Relaxed structures: K2MgSnTe4

In K2MgSnTe4, every Sn atom was replaced by Ti, Ge, Hf or Pb. Each began in the structure of K2MgSnTe4, and the atoms and the lattice relaxed within its symmetry.

K2MgSnTe4 (I-42m), relaxed in WC (GPAW):
{"group": "I-42m", "cell": {"a": 8.533, "c": 7.219}, "sites": [["K", "4c", 0, 0.5, 0], ["Mg", "2a", 0, 0, 0], ["Sn", "2b", 0, 0, 0.5], ["Te", "8i", 0.1784, 0.1784, 0.7428]]}

K2MgSnTe4 (I-42m), relaxed in vdW-DF2 (VASP):
{"group": "I-42m", "cell": {"a": 8.951, "c": 7.541}, "sites": [["K", "4c", 0, 0.5, 0], ["Mg", "2a", 0, 0, 0], ["Sn", "2b", 0, 0, 0.5], ["Te", "8i", 0.1733, 0.1733, 0.7476]]}

K2MgSnTe4 (I-42m), relaxed in B3PW91 (VASP):
{"group": "I-42m", "cell": {"a": 8.804, "c": 7.349}, "sites": [["K", "4c", 0, 0.5, 0], ["Mg", "2a", 0, 0, 0], ["Sn", "2b", 0, 0, 0.5], ["Te", "8i", 0.1708, 0.1708, 0.7417]]}

K2MgTiTe4 (I-42m), relaxed in PBEsol (our DFT code):
{"group": "I-42m", "cell": {"a": 8.557, "c": 7.058}, "sites": [["K", "4c", 0, 0.5, 0], ["Mg", "2a", 0, 0, 0], ["Te", "8i", 0.1713, 0.1713, 0.728], ["Ti", "2b", 0, 0, 0.5]]}

K2MgTiTe4 (I-42m), relaxed in r2SCAN (our DFT code):
{"group": "I-42m", "cell": {"a": 8.741, "c": 7.158}, "sites": [["K", "4c", 0, 0.5, 0], ["Mg", "2a", 0, 0, 0], ["Te", "8i", 0.167, 0.167, 0.7292], ["Ti", "2b", 0, 0, 0.5]]}

K2MgTiTe4 (I-42m), relaxed in WC (GPAW):
{"group": "I-42m", "cell": {"a": 8.541, "c": 7.057}, "sites": [["K", "4c", 0, 0.5, 0], ["Mg", "2a", 0, 0, 0], ["Te", "8i", 0.1718, 0.1718, 0.7279], ["Ti", "2b", 0, 0, 0.5]]}

K2MgTiTe4 (I-42m), relaxed in vdW-DF2 (VASP):
{"group": "I-42m", "cell": {"a": 8.933, "c": 7.33}, "sites": [["K", "4c", 0, 0.5, 0], ["Mg", "2a", 0, 0, 0], ["Te", "8i", 0.1664, 0.1664, 0.7305], ["Ti", "2b", 0, 0, 0.5]]}

K2MgTiTe4 (I-42m), relaxed in B3PW91 (VASP):
{"group": "I-42m", "cell": {"a": 8.809, "c": 7.16}, "sites": [["K", "4c", 0, 0.5, 0], ["Mg", "2a", 0, 0, 0], ["Te", "8i", 0.1653, 0.1653, 0.7279], ["Ti", "2b", 0, 0, 0.5]]}

K2MgGeTe4 (I-42m), relaxed in PBEsol (our DFT code):
{"group": "I-42m", "cell": {"a": 8.479, "c": 7.095}, "sites": [["Ge", "2b", 0, 0, 0.5], ["K", "4c", 0, 0.5, 0], ["Mg", "2a", 0, 0, 0], ["Te", "8i", 0.1718, 0.1718, 0.7276]]}

K2MgGeTe4 (I-42m), relaxed in WC (GPAW):
{"group": "I-42m", "cell": {"a": 8.468, "c": 7.093}, "sites": [["Ge", "2b", 0, 0, 0.5], ["K", "4c", 0, 0.5, 0], ["Mg", "2a", 0, 0, 0], ["Te", "8i", 0.1722, 0.1722, 0.7275]]}

K2MgGeTe4 (I-42m), relaxed in vdW-DF2 (VASP):
{"group": "I-42m", "cell": {"a": 8.875, "c": 7.388}, "sites": [["Ge", "2b", 0, 0, 0.5], ["K", "4c", 0, 0.5, 0], ["Mg", "2a", 0, 0, 0], ["Te", "8i", 0.1683, 0.1683, 0.7327]]}

K2MgGeTe4 (I-42m), relaxed in B3PW91 (VASP):
{"group": "I-42m", "cell": {"a": 8.732, "c": 7.21}, "sites": [["Ge", "2b", 0, 0, 0.5], ["K", "4c", 0, 0.5, 0], ["Mg", "2a", 0, 0, 0], ["Te", "8i", 0.1651, 0.1651, 0.7263]]}

K2MgHfTe4 (I-42m), relaxed in PBEsol (our DFT code):
{"group": "I-42m", "cell": {"a": 8.603, "c": 7.181}, "sites": [["Hf", "2b", 0, 0, 0.5], ["K", "4c", 0, 0.5, 0], ["Mg", "2a", 0, 0, 0], ["Te", "8i", 0.1753, 0.1753, 0.739]]}

K2MgHfTe4 (I-42m), relaxed in r2SCAN (our DFT code):
{"group": "I-42m", "cell": {"a": 8.799, "c": 7.274}, "sites": [["Hf", "2b", 0, 0, 0.5], ["K", "4c", 0, 0.5, 0], ["Mg", "2a", 0, 0, 0], ["Te", "8i", 0.1706, 0.1706, 0.7395]]}

K2MgHfTe4 (I-42m), relaxed in WC (GPAW):
{"group": "I-42m", "cell": {"a": 8.594, "c": 7.183}, "sites": [["Hf", "2b", 0, 0, 0.5], ["K", "4c", 0, 0.5, 0], ["Mg", "2a", 0, 0, 0], ["Te", "8i", 0.1756, 0.1756, 0.7388]]}

K2MgHfTe4 (I-42m), relaxed in vdW-DF2 (VASP):
{"group": "I-42m", "cell": {"a": 8.999, "c": 7.441}, "sites": [["Hf", "2b", 0, 0, 0.5], ["K", "4c", 0, 0.5, 0], ["Mg", "2a", 0, 0, 0], ["Te", "8i", 0.1699, 0.1699, 0.7404]]}

K2MgHfTe4 (I-42m), relaxed in B3PW91 (VASP):
{"group": "I-42m", "cell": {"a": 8.879, "c": 7.275}, "sites": [["Hf", "2b", 0, 0, 0.5], ["K", "4c", 0, 0.5, 0], ["Mg", "2a", 0, 0, 0], ["Te", "8i", 0.169, 0.169, 0.7385]]}

K2MgPbTe4 (I-42m), relaxed in PBEsol (our DFT code) (doubtful: two programs disagree under PBEsol):
{"group": "I-42m", "cell": {"a": 8.553, "c": 7.245}, "sites": [["K", "4c", 0, 0.5, 0], ["Mg", "2a", 0, 0, 0], ["Pb", "2b", 0, 0, 0.5], ["Te", "8i", 0.1834, 0.1834, 0.7534]]}

K2MgPbTe4 (I-42m), relaxed in r2SCAN (our DFT code) (doubtful: two programs disagree under PBEsol):
{"group": "I-42m", "cell": {"a": 8.747, "c": 7.379}, "sites": [["K", "4c", 0, 0.5, 0], ["Mg", "2a", 0, 0, 0], ["Pb", "2b", 0, 0, 0.5], ["Te", "8i", 0.1769, 0.1769, 0.7519]]}

K2MgPbTe4 (I-42m), relaxed in WC (GPAW):
{"group": "I-42m", "cell": {"a": 8.545, "c": 7.24}, "sites": [["K", "4c", 0, 0.5, 0], ["Mg", "2a", 0, 0, 0], ["Pb", "2b", 0, 0, 0.5], ["Te", "8i", 0.1833, 0.1833, 0.7527]]}

K2MgPbTe4 (I-42m), relaxed in vdW-DF2 (VASP):
{"group": "I-42m", "cell": {"a": 8.969, "c": 7.609}, "sites": [["K", "4c", 0, 0.5, 0], ["Mg", "2a", 0, 0, 0], ["Pb", "2b", 0, 0, 0.5], ["Te", "8i", 0.1784, 0.1784, 0.7598]]}

K2MgPbTe4 (I-42m), relaxed in B3PW91 (VASP):
{"group": "I-42m", "cell": {"a": 8.816, "c": 7.401}, "sites": [["K", "4c", 0, 0.5, 0], ["Mg", "2a", 0, 0, 0], ["Pb", "2b", 0, 0, 0.5], ["Te", "8i", 0.1746, 0.1746, 0.7506]]}

K2MgGeTe4 (I-42m), held on the lattice of K2MgSnTe4, relaxed in HSE06 (our DFT code):
{"group": "I-42m", "cell": {"a": 8.748, "c": 7.324}, "sites": [["Ge", "2b", 0, 0, 0.5], ["K", "4c", 0, 0.5, 0], ["Mg", "2a", 0, 0, 0], ["Te", "8i", 0.1636, 0.1636, 0.7249]]}

K2MgGeTe4 (I-42m), held on the lattice of K2MgSnTe4, relaxed in PBEsol (our DFT code):
{"group": "I-42m", "cell": {"a": 8.546, "c": 7.223}, "sites": [["Ge", "2b", 0, 0, 0.5], ["K", "4c", 0, 0.5, 0], ["Mg", "2a", 0, 0, 0], ["Te", "8i", 0.1695, 0.1695, 0.7264]]}

K2MgGeTe4 (I-42m), held on the lattice of K2MgSnTe4, relaxed in r2SCAN (our DFT code):
{"group": "I-42m", "cell": {"a": 8.731, "c": 7.323}, "sites": [["Ge", "2b", 0, 0, 0.5], ["K", "4c", 0, 0.5, 0], ["Mg", "2a", 0, 0, 0], ["Te", "8i", 0.1647, 0.1647, 0.7258]]}

K2MgGeTe4 (I-42m), held on the lattice of K2MgSnTe4, relaxed in WC (GPAW):
{"group": "I-42m", "cell": {"a": 8.533, "c": 7.219}, "sites": [["Ge", "2b", 0, 0, 0.5], ["K", "4c", 0, 0.5, 0], ["Mg", "2a", 0, 0, 0], ["Te", "8i", 0.17, 0.17, 0.7263]]}

K2MgGeTe4 (I-42m), held on the lattice of K2MgSnTe4, relaxed in vdW-DF2 (VASP):
{"group": "I-42m", "cell": {"a": 8.952, "c": 7.541}, "sites": [["Ge", "2b", 0, 0, 0.5], ["K", "4c", 0, 0.5, 0], ["Mg", "2a", 0, 0, 0], ["Te", "8i", 0.166, 0.166, 0.7315]]}

K2MgGeTe4 (I-42m), held on the lattice of K2MgSnTe4, relaxed in B3PW91 (VASP):
{"group": "I-42m", "cell": {"a": 8.805, "c": 7.348}, "sites": [["Ge", "2b", 0, 0, 0.5], ["K", "4c", 0, 0.5, 0], ["Mg", "2a", 0, 0, 0], ["Te", "8i", 0.1628, 0.1628, 0.7252]]}
